Relaxed structures from a DFT study of Ti at the Σ5 (310)[001] symmetric tilt grain boundary in bcc Mo

They can include metastable forms and reference structures, such as a clean host or a free molecule. Learned potentials proposed many of the starting structures, and made any amorphous part.

A periodic cell (Mo129Ti), relaxed in r2SCAN with the first 15 atoms held:
130
Lattice="7.8769 4.9818 0 -7.8769 4.9818 0 0 0 26.3914" pbc="T T T"
Mo -4.726 4.444 0
Mo -1.575 4.444 0
Mo 1.575 4.444 0
Mo 4.726 4.444 0
Mo 0 9.426 0
Mo -1.998 1.502 1.194
Mo 1.153 1.502 1.194
Mo -3.573 6.484 1.194
Mo -0.422 6.484 1.194
Mo 2.728 6.484 1.194
Mo -1.153 1.502 25.198
Mo 1.998 1.502 25.198
Mo -2.728 6.484 25.198
Mo 0.422 6.484 25.198
Mo 3.573 6.484 25.198
Mo -3.471 3.499 2.115
Mo -0.32 3.498 2.114
Mo 2.831 3.499 2.115
Mo -1.895 8.48 2.115
Mo 1.256 8.48 2.115
Mo -0.338 0.488 3.111
Mo -5.065 5.471 3.114
Mo -1.915 5.47 3.111
Mo 1.237 5.47 3.112
Mo 4.39 5.47 3.113
Mo -1.907 2.497 4.12
Mo 1.245 2.498 4.12
Mo -3.481 7.479 4.117
Mo -0.331 7.481 4.115
Mo 2.818 7.48 4.116
Mo -6.634 4.482 5.1
Mo -3.482 4.482 5.107
Mo -0.331 4.483 5.102
Mo 2.82 4.483 5.107
Mo 5.972 4.481 5.101
Mo -0.333 1.492 6.093
Mo -5.061 6.472 6.1
Mo -1.908 6.473 6.091
Mo 1.243 6.474 6.092
Mo 4.396 6.47 6.1
Mo -5.058 3.488 7.101
Mo -1.908 3.497 7.104
Mo 1.242 3.497 7.103
Mo 4.391 3.489 7.103
Mo -0.333 8.474 7.109
Mo -6.624 5.489 8.089
Mo -3.474 5.488 8.1
Mo -0.33 5.481 8.096
Mo 2.815 5.486 8.101
Mo 5.962 5.49 8.087
Mo -3.482 2.489 9.08
Mo -0.335 2.476 9.085
Mo 2.813 2.49 9.083
Mo -1.916 7.459 9.072
Mo 1.25 7.462 9.075
Mo -5.073 4.494 10.083
Mo -1.912 4.496 10.087
Mo 1.235 4.496 10.086
Mo 4.4 4.493 10.09
Ti -0.335 9.483 10.082
Mo -1.902 1.496 11.096
Mo 1.259 1.489 11.093
Mo -3.472 6.46 11.086
Mo -0.329 6.478 11.081
Mo 2.824 6.463 11.086
Mo -3.569 3.476 11.995
Mo -0.419 3.483 12.001
Mo 2.72 3.471 12.004
Mo -2.016 8.45 12.017
Mo 1.155 8.455 12.011
Mo -0.01 0.521 13.177
Mo -4.723 5.508 13.199
Mo -1.575 5.51 13.197
Mo 1.57 5.509 13.192
Mo 4.718 5.51 13.194
Mo -2.727 3.467 14.387
Mo 0.427 3.466 14.388
Mo 3.576 3.468 14.387
Mo -1.154 8.448 14.389
Mo 1.995 8.445 14.383
Mo -1.259 1.474 15.303
Mo 1.894 1.47 15.305
Mo -2.831 6.454 15.309
Mo 0.319 6.454 15.309
Mo 3.468 6.454 15.308
Mo -4.389 4.484 16.304
Mo -1.239 4.483 16.304
Mo 1.912 4.484 16.305
Mo 5.064 4.486 16.306
Mo 0.338 9.466 16.301
Mo -2.82 2.476 17.31
Mo 0.33 2.476 17.311
Mo 3.481 2.476 17.311
Mo -1.245 7.458 17.312
Mo 1.905 7.459 17.312
Mo -5.97 5.475 18.296
Mo -2.82 5.474 18.297
Mo 0.331 5.473 18.297
Mo 3.482 5.474 18.297
Mo 6.633 5.475 18.296
Mo -4.396 3.484 19.288
Mo -1.245 3.484 19.288
Mo 1.906 3.484 19.289
Mo 5.056 3.484 19.289
Mo 0.33 8.466 19.287
Mo 0.331 1.485 20.298
Mo -4.395 6.467 20.297
Mo -1.245 6.467 20.298
Mo 1.906 6.467 20.297
Mo 5.057 6.467 20.297
Mo -5.969 4.477 21.29
Mo -2.818 4.478 21.29
Mo 0.333 4.477 21.291
Mo 3.484 4.478 21.29
Mo 6.634 4.478 21.29
Mo -1.244 2.494 22.274
Mo 1.907 2.493 22.275
Mo -2.819 7.476 22.275
Mo 0.332 7.476 22.274
Mo 3.482 7.476 22.274
Mo 0.337 0.485 23.281
Mo -4.388 5.467 23.281
Mo -1.238 5.468 23.281
Mo 1.913 5.467 23.281
Mo 5.064 5.468 23.281
Mo -2.832 3.497 24.28
Mo 0.319 3.497 24.28
Mo 3.47 3.497 24.28
Mo -1.256 8.479 24.28
Mo 1.894 8.479 24.28

A periodic cell (Mo129Ti), relaxed in r2SCAN with the first 15 atoms held:
130
Lattice="7.8769 4.9818 0 -7.8769 4.9818 0 0 0 26.3914" pbc="T T T"
Mo -4.726 4.444 0
Mo -1.575 4.444 0
Mo 1.575 4.444 0
Mo 4.726 4.444 0
Mo 0 9.426 0
Mo -1.998 1.502 1.194
Mo 1.153 1.502 1.194
Mo -3.573 6.484 1.194
Mo -0.422 6.484 1.194
Mo 2.728 6.484 1.194
Mo -1.153 1.502 25.198
Mo 1.998 1.502 25.198
Mo -2.728 6.484 25.198
Mo 0.422 6.484 25.198
Mo 3.573 6.484 25.198
Mo -3.472 3.496 2.113
Mo -0.321 3.497 2.114
Mo 2.83 3.497 2.114
Mo -1.896 8.479 2.114
Mo 1.254 8.479 2.115
Mo -0.339 0.485 3.112
Mo -5.066 5.467 3.108
Mo -1.915 5.467 3.111
Mo 1.235 5.467 3.109
Mo 4.386 5.467 3.112
Mo -1.908 2.493 4.117
Mo 1.243 2.495 4.117
Mo -3.483 7.475 4.119
Mo -0.333 7.475 4.117
Mo 2.818 7.476 4.119
Mo -6.636 4.48 5.105
Mo -3.485 4.478 5.099
Mo -0.332 4.479 5.102
Mo 2.82 4.479 5.105
Mo 5.969 4.478 5.102
Mo -0.336 1.485 6.096
Mo -5.06 6.466 6.091
Mo -1.911 6.468 6.095
Mo 1.238 6.467 6.09
Mo 4.39 6.467 6.097
Mo -5.062 3.483 7.108
Mo -1.911 3.485 7.102
Mo 1.24 3.484 7.106
Mo 4.391 3.484 7.1
Mo -0.337 8.464 7.097
Mo -6.64 5.471 8.104
Mo -3.485 5.474 8.086
Mo -0.331 5.477 8.095
Mo 2.823 5.473 8.105
Mo 5.968 5.475 8.097
Mo -3.485 2.482 9.081
Mo -0.337 2.483 9.081
Mo 2.811 2.478 9.075
Mo -1.913 7.466 9.095
Mo 1.241 7.454 9.076
Mo -5.055 4.496 10.087
Mo -1.915 4.482 10.084
Mo 1.227 4.49 10.088
Mo 4.376 4.486 10.085
Mo -0.337 9.47 10.07
Mo -1.898 1.463 11.09
Mo 1.247 1.479 11.084
Mo -3.489 6.437 11.059
Mo -0.319 6.453 11.081
Mo 2.831 6.462 11.09
Mo -3.572 3.473 12.006
Mo -0.429 3.466 12.004
Mo 2.721 3.471 12.005
Ti -2.02 8.416 12.037
Mo 1.144 8.461 11.996
Mo -0.006 0.52 13.184
Mo -4.716 5.518 13.197
Mo -1.561 5.505 13.193
Mo 1.579 5.508 13.2
Mo 4.721 5.511 13.225
Mo -2.723 3.477 14.392
Mo 0.424 3.471 14.392
Mo 3.578 3.481 14.388
Mo -1.134 8.47 14.409
Mo 2.009 8.459 14.384
Mo -1.253 1.487 15.31
Mo 1.897 1.48 15.309
Mo -2.822 6.469 15.297
Mo 0.329 6.463 15.307
Mo 3.479 6.467 15.302
Mo -4.388 4.495 16.304
Mo -1.235 4.496 16.306
Mo 1.914 4.496 16.306
Mo 5.062 4.494 16.31
Mo 0.335 9.474 16.301
Mo -2.817 2.487 17.314
Mo 0.334 2.483 17.313
Mo 3.486 2.485 17.312
Mo -1.244 7.467 17.315
Mo 1.907 7.47 17.314
Mo -5.966 5.483 18.299
Mo -2.815 5.484 18.296
Mo 0.334 5.482 18.299
Mo 3.484 5.482 18.295
Mo 6.635 5.482 18.298
Mo -4.394 3.49 19.289
Mo -1.243 3.491 19.289
Mo 1.908 3.491 19.29
Mo 5.059 3.491 19.29
Mo 0.333 8.473 19.287
Mo 0.331 1.491 20.299
Mo -4.395 6.473 20.298
Mo -1.244 6.473 20.299
Mo 1.907 6.473 20.299
Mo 5.058 6.473 20.299
Mo -5.968 4.483 21.291
Mo -2.817 4.483 21.29
Mo 0.334 4.482 21.291
Mo 3.484 4.483 21.291
Mo 6.635 4.482 21.292
Mo -1.243 2.498 22.276
Mo 1.908 2.498 22.275
Mo -2.818 7.479 22.275
Mo 0.333 7.48 22.275
Mo 3.483 7.479 22.275
Mo 0.338 0.489 23.281
Mo -4.388 5.47 23.281
Mo -1.238 5.471 23.281
Mo 1.914 5.47 23.281
Mo 5.064 5.47 23.281
Mo -2.832 3.499 24.28
Mo 0.319 3.499 24.281
Mo 3.47 3.499 24.28
Mo -1.256 8.48 24.281
Mo 1.894 8.48 24.28

A periodic cell (Mo129Ti), relaxed in r2SCAN with the first 15 atoms held:
130
Lattice="7.8769 4.9818 0 -7.8769 4.9818 0 0 0 26.3914" pbc="T T T"
Mo -4.726 4.444 0
Mo -1.575 4.444 0
Mo 1.575 4.444 0
Mo 4.726 4.444 0
Mo 0 9.426 0
Mo -1.998 1.502 1.194
Mo 1.153 1.502 1.194
Mo -3.573 6.484 1.194
Mo -0.422 6.484 1.194
Mo 2.728 6.484 1.194
Mo -1.153 1.502 25.198
Mo 1.998 1.502 25.198
Mo -2.728 6.484 25.198
Mo 0.422 6.484 25.198
Mo 3.573 6.484 25.198
Mo -3.471 3.498 2.114
Mo -0.32 3.498 2.113
Mo 2.83 3.498 2.113
Mo -1.896 8.479 2.112
Mo 1.255 8.479 2.113
Mo -0.339 0.486 3.11
Mo -5.065 5.469 3.11
Mo -1.915 5.468 3.11
Mo 1.237 5.468 3.11
Mo 4.387 5.468 3.111
Mo -1.907 2.496 4.117
Mo 1.244 2.496 4.116
Mo -3.483 7.478 4.117
Mo -0.331 7.478 4.117
Mo 2.82 7.478 4.115
Mo -6.634 4.481 5.101
Mo -3.483 4.48 5.101
Mo -0.332 4.48 5.1
Mo 2.819 4.482 5.101
Mo 5.97 4.481 5.101
Mo -0.334 1.488 6.092
Mo -5.06 6.472 6.094
Mo -1.91 6.47 6.092
Mo 1.24 6.471 6.094
Mo 4.391 6.471 6.094
Mo -5.06 3.488 7.099
Mo -1.909 3.488 7.101
Mo 1.24 3.488 7.101
Mo 4.392 3.488 7.103
Mo -0.335 8.469 7.103
Mo -6.635 5.477 8.098
Mo -3.482 5.477 8.092
Mo -0.333 5.476 8.091
Mo 2.819 5.48 8.099
Mo 5.97 5.481 8.096
Mo -3.486 2.484 9.079
Mo -0.332 2.481 9.074
Mo 2.819 2.481 9.084
Mo -1.911 7.466 9.072
Mo 1.239 7.46 9.083
Mo -5.068 4.485 10.084
Mo -1.914 4.494 10.091
Mo 1.239 4.49 10.085
Mo 4.388 4.5 10.084
Mo -0.342 9.477 10.086
Mo -1.9 1.481 11.089
Mo 1.246 1.48 11.083
Mo -3.479 6.468 11.067
Mo -0.313 6.466 11.06
Mo 2.836 6.465 11.092
Mo -3.565 3.485 12.009
Mo -0.397 3.461 11.99
Mo 2.728 3.482 12.003
Mo 1.144 8.447 12.009
Mo -2 8.453 11.997
Mo 0.004 0.523 13.199
Mo -4.727 5.507 13.186
Ti -1.575 5.528 13.195
Mo 1.579 5.507 13.205
Mo 4.725 5.505 13.191
Mo -2.752 3.46 14.403
Mo 0.414 3.482 14.385
Mo 3.583 3.462 14.385
Mo -1.15 8.45 14.397
Mo 2 8.462 14.39
Mo -1.25 1.482 15.303
Mo 1.893 1.484 15.301
Mo -2.835 6.467 15.332
Mo 0.331 6.468 15.324
Mo 3.482 6.462 15.309
Mo -4.391 4.492 16.307
Mo -1.238 4.496 16.302
Mo 1.916 4.487 16.308
Mo 5.066 4.498 16.306
Mo 0.337 9.483 16.308
Mo -2.818 2.483 17.317
Mo 0.336 2.485 17.314
Mo 3.488 2.48 17.309
Mo -1.239 7.467 17.32
Mo 1.908 7.464 17.308
Mo -5.968 5.481 18.295
Mo -2.816 5.478 18.304
Mo 0.333 5.479 18.302
Mo 3.485 5.478 18.296
Mo 6.635 5.483 18.298
Mo -4.393 3.488 19.291
Mo -1.243 3.489 19.291
Mo 1.908 3.49 19.293
Mo 5.06 3.489 19.289
Mo 0.333 8.47 19.289
Mo 0.333 1.489 20.298
Mo -4.393 6.472 20.299
Mo -1.243 6.471 20.3
Mo 1.907 6.473 20.298
Mo 5.058 6.47 20.3
Mo -5.968 4.482 21.292
Mo -2.817 4.48 21.292
Mo 0.334 4.48 21.291
Mo 3.485 4.481 21.292
Mo 6.635 4.481 21.292
Mo -1.243 2.496 22.276
Mo 1.908 2.496 22.277
Mo -2.818 7.478 22.275
Mo 0.333 7.478 22.275
Mo 3.484 7.478 22.276
Mo 0.338 0.487 23.281
Mo -4.388 5.469 23.282
Mo -1.238 5.469 23.282
Mo 1.913 5.469 23.281
Mo 5.064 5.468 23.282
Mo -2.831 3.498 24.28
Mo 0.319 3.498 24.28
Mo 3.47 3.498 24.28
Mo -1.255 8.48 24.281
Mo 1.895 8.479 24.28

A periodic cell (Mo129Ti), relaxed in r2SCAN with the first 15 atoms held:
130
Lattice="7.8769 4.9818 0 -7.8769 4.9818 0 0 0 26.3914" pbc="T T T"
Mo -4.726 4.444 0
Mo -1.575 4.444 0
Mo 1.575 4.444 0
Mo 4.726 4.444 0
Mo 0 9.426 0
Mo -1.998 1.502 1.194
Mo 1.153 1.502 1.194
Mo -3.573 6.484 1.194
Mo -0.422 6.484 1.194
Mo 2.728 6.484 1.194
Mo -1.153 1.502 25.198
Mo 1.998 1.502 25.198
Mo -2.728 6.484 25.198
Mo 0.422 6.484 25.198
Mo 3.573 6.484 25.198
Mo -3.471 3.498 2.112
Mo -0.32 3.499 2.112
Mo 2.831 3.499 2.115
Mo -1.895 8.481 2.115
Mo 1.256 8.481 2.11
Mo -0.338 0.489 3.112
Mo -5.064 5.47 3.11
Mo -1.914 5.47 3.111
Mo 1.237 5.471 3.111
Mo 4.388 5.47 3.111
Mo -1.904 2.499 4.116
Mo 1.247 2.499 4.119
Mo -3.481 7.481 4.117
Mo -0.333 7.481 4.12
Mo 2.82 7.481 4.117
Mo -6.63 4.484 5.099
Mo -3.481 4.485 5.099
Mo -0.331 4.484 5.1
Mo 2.821 4.484 5.104
Mo 5.972 4.484 5.104
Mo -0.332 1.492 6.098
Mo -5.057 6.474 6.09
Mo -1.907 6.475 6.091
Mo 1.243 6.474 6.097
Mo 4.394 6.475 6.093
Mo -5.059 3.494 7.1
Mo -1.906 3.494 7.097
Mo 1.247 3.492 7.109
Mo 4.394 3.493 7.102
Mo -0.335 8.473 7.107
Mo -6.631 5.483 8.094
Mo -3.478 5.489 8.104
Mo -0.326 5.483 8.095
Mo 2.824 5.489 8.098
Mo 5.972 5.49 8.096
Mo -3.482 2.486 9.077
Mo -0.34 2.495 9.08
Mo 2.813 2.493 9.072
Mo -1.898 7.476 9.072
Mo 1.25 7.473 9.081
Mo -5.065 4.493 10.078
Mo -1.906 4.489 10.073
Mo 1.242 4.501 10.089
Mo 4.392 4.486 10.092
Mo -0.332 9.484 10.086
Mo -1.896 1.489 11.08
Mo 1.268 1.486 11.087
Ti -3.471 6.469 11.097
Mo -0.335 6.471 11.092
Mo 2.832 6.468 11.084
Mo -3.562 3.489 11.997
Mo -0.422 3.474 12
Mo 2.72 3.492 12.007
Mo -1.971 8.491 12.007
Mo 1.164 8.456 12.003
Mo -0.023 0.524 13.18
Mo -4.754 5.482 13.211
Mo -1.561 5.484 13.204
Mo 1.585 5.519 13.201
Mo 4.724 5.52 13.199
Mo -2.727 3.455 14.39
Mo 0.423 3.467 14.387
Mo 3.581 3.466 14.379
Mo -1.143 8.437 14.392
Mo 2.003 8.449 14.39
Mo -1.257 1.466 15.313
Mo 1.893 1.47 15.303
Mo -2.833 6.449 15.295
Mo 0.32 6.449 15.315
Mo 3.469 6.451 15.31
Mo -4.388 4.482 16.309
Mo -1.241 4.482 16.306
Mo 1.911 4.48 16.305
Mo 5.063 4.479 16.305
Mo 0.336 9.464 16.308
Mo -2.822 2.472 17.315
Mo 0.329 2.474 17.311
Mo 3.48 2.473 17.307
Mo -1.249 7.454 17.313
Mo 1.903 7.455 17.314
Mo -5.971 5.472 18.296
Mo -2.82 5.472 18.295
Mo 0.33 5.471 18.299
Mo 3.481 5.47 18.297
Mo 6.632 5.47 18.299
Mo -4.397 3.481 19.291
Mo -1.245 3.481 19.289
Mo 1.906 3.481 19.288
Mo 5.056 3.481 19.288
Mo 0.329 8.463 19.289
Mo 0.33 1.483 20.298
Mo -4.396 6.465 20.297
Mo -1.246 6.464 20.299
Mo 1.905 6.464 20.299
Mo 5.056 6.465 20.299
Mo -5.97 4.476 21.291
Mo -2.819 4.475 21.291
Mo 0.332 4.475 21.291
Mo 3.483 4.476 21.292
Mo 6.634 4.475 21.292
Mo -1.244 2.492 22.275
Mo 1.907 2.492 22.275
Mo -2.82 7.474 22.275
Mo 0.331 7.473 22.274
Mo 3.482 7.474 22.275
Mo 0.337 0.484 23.281
Mo -4.389 5.466 23.281
Mo -1.238 5.466 23.282
Mo 1.913 5.466 23.281
Mo 5.063 5.466 23.282
Mo -2.831 3.496 24.281
Mo 0.32 3.496 24.281
Mo 3.47 3.496 24.281
Mo -1.257 8.478 24.281
Mo 1.895 8.478 24.281

A slab (Mo129Ti), relaxed in r2SCAN with the first 15 atoms held:
130
Lattice="7.8769 4.9818 0 -7.8769 4.9818 0 0 0 37.72" pbc="T T F"
Mo -1.161 1.522 17.173
Mo 1.989 1.522 17.173
Mo -2.737 6.504 17.173
Mo 0.414 6.504 17.173
Mo 3.565 6.504 17.173
Mo -4.721 4.457 18.357
Mo -1.57 4.457 18.357
Mo 1.581 4.457 18.357
Mo 4.732 4.457 18.357
Mo 0.005 9.439 18.357
Mo -1.973 1.498 19.564
Mo 1.178 1.498 19.564
Mo -3.548 6.48 19.564
Mo -0.397 6.48 19.564
Mo 2.754 6.48 19.564
Mo -2.82 3.405 6.493
Mo 0.331 3.405 6.493
Mo 3.482 3.405 6.493
Mo -1.245 8.387 6.493
Mo 1.906 8.387 6.493
Mo -1.248 1.569 7.282
Mo 1.903 1.569 7.282
Mo -2.823 6.551 7.282
Mo 0.327 6.551 7.282
Mo 3.478 6.551 7.282
Mo -4.4 4.503 8.246
Mo -1.249 4.503 8.246
Mo 1.901 4.503 8.246
Mo 5.052 4.503 8.246
Mo 0.326 9.485 8.246
Mo -2.822 2.496 9.29
Mo 0.329 2.496 9.29
Mo 3.479 2.496 9.29
Mo -1.247 7.478 9.29
Mo 1.904 7.478 9.29
Mo -5.974 5.485 10.257
Mo -2.824 5.485 10.257
Mo 0.327 5.485 10.257
Mo 3.478 5.485 10.256
Mo 6.629 5.485 10.257
Mo -4.397 3.503 11.27
Mo -1.246 3.503 11.27
Mo 1.905 3.503 11.27
Mo 5.056 3.503 11.27
Mo 0.329 8.485 11.27
Mo 0.323 1.514 12.265
Mo -4.403 6.495 12.265
Mo -1.253 6.495 12.265
Mo 1.898 6.495 12.265
Mo 5.049 6.495 12.265
Mo -5.98 4.504 13.257
Mo -2.829 4.504 13.257
Mo 0.322 4.504 13.257
Mo 3.473 4.505 13.257
Mo 6.624 4.504 13.257
Mo -1.251 2.518 14.249
Mo 1.9 2.518 14.249
Mo -2.826 7.5 14.249
Mo 0.324 7.5 14.248
Mo 3.475 7.5 14.249
Mo 0.329 0.51 15.247
Mo -4.397 5.492 15.247
Mo -1.247 5.492 15.247
Mo 1.904 5.492 15.247
Mo 5.055 5.492 15.247
Mo -2.84 3.519 16.25
Mo 0.311 3.519 16.249
Mo 3.462 3.519 16.248
Mo -1.264 8.501 16.249
Mo 1.887 8.501 16.249
Mo -3.458 3.493 20.469
Mo -0.306 3.493 20.469
Mo 2.844 3.494 20.467
Mo -1.882 8.475 20.466
Mo 1.269 8.475 20.468
Mo -0.321 0.48 21.474
Mo -5.047 5.463 21.474
Mo -1.897 5.462 21.474
Mo 1.255 5.463 21.474
Mo 4.405 5.462 21.474
Mo -1.891 2.493 22.486
Mo 1.259 2.494 22.482
Mo -3.466 7.476 22.487
Mo -0.315 7.476 22.487
Mo 2.837 7.475 22.482
Mo -6.613 4.48 23.463
Mo -3.462 4.479 23.463
Mo -0.313 4.479 23.462
Mo 2.839 4.48 23.463
Mo 5.99 4.479 23.461
Mo -0.312 1.488 24.457
Mo -5.037 6.471 24.463
Mo -1.889 6.471 24.457
Mo 1.259 6.471 24.463
Mo 4.412 6.47 24.458
Mo -5.044 3.485 25.458
Mo -1.896 3.49 25.468
Mo 1.252 3.485 25.458
Mo 4.405 3.488 25.465
Mo -0.32 8.469 25.465
Mo -3.469 5.472 26.448
Mo -0.322 5.472 26.448
Mo -6.622 5.474 26.459
Mo 2.83 5.474 26.459
Mo 5.981 5.476 26.453
Mo -3.47 2.475 27.453
Mo -0.313 2.475 27.453
Mo 2.839 2.469 27.464
Mo -1.892 7.457 27.453
Mo 1.255 7.451 27.463
Mo -5.039 4.46 28.425
Mo 1.257 4.461 28.425
Mo 4.408 4.48 28.431
Mo -0.313 9.462 28.431
Mo -1.891 4.483 28.467
Mo -1.892 1.501 29.482
Mo 1.248 1.502 29.482
Mo -3.473 6.484 29.457
Mo -0.312 6.484 29.456
Mo 2.845 6.484 29.481
Mo -3.485 3.521 30.412
Mo -0.309 3.521 30.411
Mo 2.837 3.546 30.447
Mo -1.897 8.519 30.421
Mo 1.245 8.528 30.447
Mo -0.322 0.39 31.235
Mo -5.031 5.365 31.215
Mo 1.243 5.366 31.214
Mo 4.412 5.373 31.235
Ti -1.894 5.472 31.322

A slab (Mo129Ti), relaxed in r2SCAN with the first 15 atoms held:
130
Lattice="7.8769 4.9818 0 -7.8769 4.9818 0 0 0 37.72" pbc="T T F"
Mo -1.161 1.522 17.173
Mo 1.989 1.522 17.173
Mo -2.737 6.504 17.173
Mo 0.414 6.504 17.173
Mo 3.565 6.504 17.173
Mo -4.721 4.457 18.357
Mo -1.57 4.457 18.357
Mo 1.581 4.457 18.357
Mo 4.732 4.457 18.357
Mo 0.005 9.439 18.357
Mo -1.973 1.498 19.564
Mo 1.178 1.498 19.564
Mo -3.548 6.48 19.564
Mo -0.397 6.48 19.564
Mo 2.754 6.48 19.564
Mo -2.824 3.408 6.492
Mo 0.327 3.408 6.492
Mo 3.478 3.408 6.492
Mo -1.249 8.389 6.492
Mo 1.902 8.39 6.492
Mo -1.252 1.571 7.282
Mo 1.899 1.571 7.282
Mo -2.827 6.553 7.282
Mo 0.324 6.553 7.282
Mo 3.474 6.553 7.282
Mo -4.404 4.505 8.245
Mo -1.253 4.505 8.245
Mo 1.898 4.505 8.245
Mo 5.049 4.505 8.245
Mo 0.322 9.487 8.245
Mo -2.825 2.498 9.289
Mo 0.325 2.498 9.289
Mo 3.476 2.498 9.289
Mo -1.25 7.48 9.289
Mo 1.901 7.48 9.289
Mo -5.977 5.487 10.256
Mo -2.826 5.487 10.256
Mo 0.324 5.487 10.256
Mo 3.475 5.487 10.256
Mo 6.626 5.487 10.256
Mo -4.4 3.505 11.27
Mo -1.249 3.505 11.27
Mo 1.902 3.505 11.27
Mo 5.053 3.505 11.27
Mo 0.327 8.487 11.27
Mo 0.32 1.515 12.265
Mo -4.406 6.497 12.264
Mo -1.255 6.497 12.264
Mo 1.896 6.497 12.264
Mo 5.047 6.497 12.264
Mo -5.982 4.505 13.257
Mo -2.831 4.506 13.257
Mo 0.32 4.506 13.257
Mo 3.471 4.506 13.257
Mo 6.621 4.506 13.257
Mo -1.253 2.519 14.248
Mo 1.898 2.519 14.249
Mo -2.828 7.501 14.249
Mo 0.323 7.501 14.248
Mo 3.474 7.501 14.248
Mo 0.328 0.51 15.247
Mo -4.398 5.492 15.247
Mo -1.248 5.492 15.246
Mo 1.903 5.492 15.247
Mo 5.054 5.492 15.246
Mo -2.841 3.52 16.249
Mo 0.31 3.52 16.249
Mo 3.461 3.52 16.249
Mo -1.265 8.501 16.249
Mo 1.885 8.501 16.249
Mo -3.456 3.494 20.469
Mo -0.305 3.493 20.467
Mo 2.845 3.494 20.469
Mo -1.881 8.475 20.469
Mo 1.27 8.475 20.468
Mo -0.319 0.481 21.473
Mo -5.046 5.464 21.476
Mo -1.895 5.463 21.474
Mo 1.257 5.462 21.474
Mo 4.409 5.463 21.476
Mo -1.888 2.494 22.488
Mo 1.263 2.494 22.488
Mo -3.461 7.476 22.482
Mo -0.312 7.476 22.484
Mo 2.837 7.476 22.482
Mo -6.612 4.478 23.461
Mo -3.46 4.479 23.467
Mo -0.308 4.479 23.46
Mo 2.844 4.48 23.467
Mo 5.995 4.478 23.461
Mo -0.309 1.489 24.458
Mo -5.038 6.469 24.466
Mo -1.885 6.472 24.457
Mo 1.268 6.472 24.457
Mo 4.42 6.468 24.466
Mo -5.042 3.482 25.459
Mo -1.89 3.492 25.464
Mo 1.259 3.493 25.464
Mo 4.41 3.483 25.459
Mo -0.315 8.47 25.468
Mo -6.608 5.478 26.442
Mo 5.981 5.478 26.444
Mo -3.458 5.479 26.457
Mo -0.314 5.475 26.45
Mo 2.83 5.479 26.458
Mo -3.458 2.478 27.459
Mo -0.31 2.471 27.458
Mo 2.839 2.478 27.46
Mo -1.893 7.448 27.453
Mo 1.273 7.448 27.454
Mo -5.036 4.466 28.424
Mo -1.882 4.469 28.433
Mo 1.264 4.469 28.433
Mo 4.419 4.466 28.424
Ti -0.309 9.457 28.426
Mo -1.888 1.493 29.474
Mo 1.27 1.493 29.474
Mo -3.461 6.473 29.478
Mo -0.309 6.486 29.469
Mo 2.842 6.474 29.478
Mo -3.457 3.542 30.432
Mo -0.314 3.547 30.441
Mo 2.829 3.542 30.432
Mo -1.903 8.524 30.445
Mo 1.276 8.523 30.446
Mo -0.309 0.401 31.206
Mo -5.042 5.369 31.231
Mo -1.887 5.379 31.229
Mo 1.267 5.378 31.23
Mo 4.422 5.369 31.231
